Relaxed point defects in Lu2Te3 (R-3m)

Each is one defect in a periodic cell, named by the atoms that it adds and removes. Nearby atoms may have rearranged, and its site needn't be the most stable one. Unless it was free, the lattice is the bulk crystal's, which may come from another functional.

Lu in place of one Te atom (Lu21Te29, charge +4, atomic moments summing to 0.3 μB), loosely relaxed in r2SCAN+rVV10:
50
Lattice="10.6572 -3.6918 0 -4.2629 2.4612 -10.4045 0 14.7671 0" pbc="T T T"
Te 4.209 2.44 -10.391
Te 0.01 2.472 -10.385
Te -2.102 6.127 -10.398
Te 2.142 6.196 -10.386
Te -2.187 13.52 -10.381
Te 2.126 13.595 -10.387
Te -4.222 17.2 -10.375
Lu 6.409 1.322 -8.524
Lu 4.19 12.242 -8.536
Lu -2.039 15.928 -8.474
Lu 2.08 1.268 -8.389
Lu 4.264 4.933 -8.381
Lu 0.086 4.997 -8.413
Lu 6.363 8.471 -8.446
Lu -2.113 8.622 -8.431
Lu 2.122 8.644 -8.407
Lu -0.019 12.264 -8.405
Te 6.404 3.665 -6.858
Te 4.316 -0.05 -6.814
Te -2.14 3.68 -6.822
Te 2.125 3.68 -6.802
Te 0.003 7.39 -6.824
Te 4.241 7.387 -6.817
Te 6.388 11.05 -6.831
Te -2.149 11.066 -6.831
Te 2.153 11.098 -6.84
Te 0.007 14.737 -6.818
Lu 6.421 -1.289 -5.232
Te 4.311 2.423 -3.55
Te 2.106 6.139 -3.569
Te 6.399 6.203 -3.572
Te 0.003 9.854 -3.601
Te 8.478 9.971 -3.556
Te -0.096 2.445 -3.543
Te 8.461 2.381 -3.546
Te 4.295 9.966 -3.534
Te 2.232 13.545 -3.548
Lu -0.016 12.306 -2.063
Lu 2.135 1.254 -2.005
Lu -0.007 4.915 -1.97
Lu 8.533 4.931 -2.044
Lu 4.269 4.965 -2.016
Lu 2.123 8.592 -2.022
Lu 6.385 8.621 -1.966
Lu 8.653 -2.528 -1.784
Lu 6.386 1.396 -1.813
Lu 4.128 12.245 -1.796
Te -0.01 7.367 -0.024
Te 4.261 7.398 -0.017
Te 8.56 7.376 -0.015
